Relaxed point defects in AlInS3 (Cc)

Each is one defect in a periodic cell, named by the atoms that it adds and removes. Nearby atoms may have rearranged, and its site needn't be the most stable one. Unless it was free, the lattice is the bulk crystal's, which may come from another functional.

One interstitial H atom (Al10HIn10S30, charge +1), loosely relaxed in r2SCAN:
51
Lattice="3.9242 6.7456 -6.0177 -5.8901 10.1185 0.0852 7.856 6.7456 5.8474" pbc="T T T"
Al 3.921 7.263 -3.759
Al 3.956 13.927 -3.727
S 4.062 9.51 -3.569
In 1.868 10.615 -3.59
S -1.745 12.891 -3.46
In 1.909 17.368 -3.175
S 1.935 6.443 -3.039
S 1.98 13.056 -2.958
S 1.974 19.927 -3.038
S 5.665 12.751 -2.914
S -0.163 9.525 -2.761
S -0.267 16.195 -2.826
Al 7.842 16.337 -0.901
Al 1.986 6.2 -0.762
Al 7.897 9.601 -0.841
Al 2.019 13.02 -0.672
S 2.187 3.976 -0.557
Al -3.88 9.585 -0.64
S 8.081 14.131 -0.644
S 2.182 17.491 -0.527
In 0.009 2.818 -0.284
S 2.185 10.744 -0.308
In 5.894 12.987 -0.281
In 5.862 19.748 -0.274
In -0.028 16.377 -0.191
In -0.088 9.527 -0.107
S 5.903 10.424 -0.123
S 5.918 17.177 -0.079
S 0.012 0.285 -0.026
S -2.182 4.085 -0.047
S -0.015 6.987 0.002
S 0.014 13.791 -0.02
S 3.665 7.423 0.077
S 3.728 14.192 0.101
S 3.695 20.946 0.061
S -2.19 10.805 0.195
H 2.596 10.649 0.982
Al 5.95 10.628 2.154
Al 5.94 17.412 2.207
Al 0.036 14.009 2.266
S 6.11 6.121 2.379
S 6.128 12.856 2.388
S 0.169 9.413 2.521
In 9.786 10.626 2.606
In 3.892 7.202 2.701
S 3.932 9.799 2.835
In 3.935 13.99 2.76
S 7.637 9.387 2.946
S 3.977 16.552 2.929
S 1.749 12.811 3.092
S 4.158 14.105 5.422

One interstitial H atom (Al10HIn10S30, charge -1), loosely relaxed in r2SCAN:
51
Lattice="3.9242 6.7456 -6.0177 -5.8901 10.1185 0.0852 7.856 6.7456 5.8474" pbc="T T T"
Al 3.891 7.314 -3.769
H -0.024 11.505 -3.846
Al 4.011 14.066 -3.698
S 3.895 9.541 -3.585
In 1.573 10.67 -3.361
S -1.889 12.974 -3.407
In 1.954 17.343 -3.225
S 1.98 19.921 -3.061
S 1.93 6.432 -3.022
S 2.022 13.345 -3.025
S 5.671 12.8 -2.879
S -0.339 9.02 -2.766
S -0.274 16.264 -2.844
Al 7.875 9.599 -0.865
Al 7.857 16.372 -0.911
Al 2.002 13.015 -0.796
Al 1.98 6.189 -0.744
Al -3.865 9.634 -0.698
S 2.067 10.778 -0.71
S 8.065 14.152 -0.601
S 2.119 3.97 -0.529
S 2.175 17.488 -0.548
In -0.057 9.556 -0.25
In -0.078 2.864 -0.212
S 5.877 10.41 -0.157
In 5.869 12.998 -0.247
In -0.033 16.37 -0.209
In 5.867 19.77 -0.199
S 5.936 17.204 -0.064
S 0.025 0.307 -0.037
S -2.209 4.099 -0.016
S 0.021 13.821 -0.016
S 3.651 20.959 0.032
S 0.036 7.006 0.06
S 3.677 7.393 0.091
S 3.696 14.18 0.103
S -2.177 10.817 0.179
Al 5.859 10.567 2.131
Al 6.268 17.445 2.22
Al 0.054 14.008 2.27
S 6.116 6.121 2.398
S 0.276 9.558 2.443
S 6.06 12.779 2.394
In 9.661 10.633 2.598
In 3.909 7.206 2.741
S 3.857 9.762 2.82
In 3.937 14.079 2.752
S 7.553 9.366 2.944
S 4.098 16.619 2.894
S 1.77 12.863 3.128
S 4.145 14.153 5.431

One interstitial H atom (Al10HIn10S30, atomic moments summing to 0.6 μB), relaxed in r2SCAN:
51
Lattice="3.9242 6.7456 -6.0177 -5.8901 10.1185 0.0852 7.856 6.7456 5.8474" pbc="T T T"
Al 3.991 7.234 -3.783
Al 3.975 14.034 -3.729
S 4.227 9.436 -3.605
In 1.904 10.595 -3.396
S -1.757 12.832 -3.449
In 1.929 17.344 -3.213
S 1.989 6.431 -3.042
S 1.986 13.284 -2.992
S 1.993 19.916 -3.033
S 5.653 12.797 -2.905
S -0.328 9.346 -2.824
S -0.225 16.129 -2.846
Al 7.879 16.333 -0.852
Al 2 6.206 -0.762
Al 7.902 9.581 -0.839
Al 2.043 13.078 -0.756
Al -3.915 9.586 -0.667
S 2.188 3.981 -0.554
S 8.089 14.114 -0.617
S 2.179 17.469 -0.544
S 2.189 10.799 -0.383
In -0.114 9.554 -0.257
In 5.898 12.979 -0.265
In 5.885 19.722 -0.26
In 0.001 2.814 -0.202
In -0.033 16.358 -0.209
S 5.919 10.412 -0.104
S 5.906 17.154 -0.101
S -0.026 0.243 -0.048
S 0.017 7.004 0.006
S 0.033 13.792 -0.011
S -2.18 4.064 0.05
S 3.685 7.421 0.085
S 3.749 14.201 0.123
S 3.705 20.907 0.075
S -2.235 10.809 0.167
H 2.324 10.821 0.982
Al 5.947 10.608 2.184
Al 5.884 17.348 2.196
Al 0.052 14.004 2.273
S 6.108 6.117 2.385
S 0.236 9.526 2.424
S 6.121 12.835 2.406
In 9.795 10.613 2.633
In 3.899 7.209 2.727
In 3.937 13.994 2.766
S 3.938 9.79 2.875
S 3.879 16.555 2.9
S 7.64 9.392 2.993
S 1.758 12.81 3.104
S 4.167 14.108 5.424
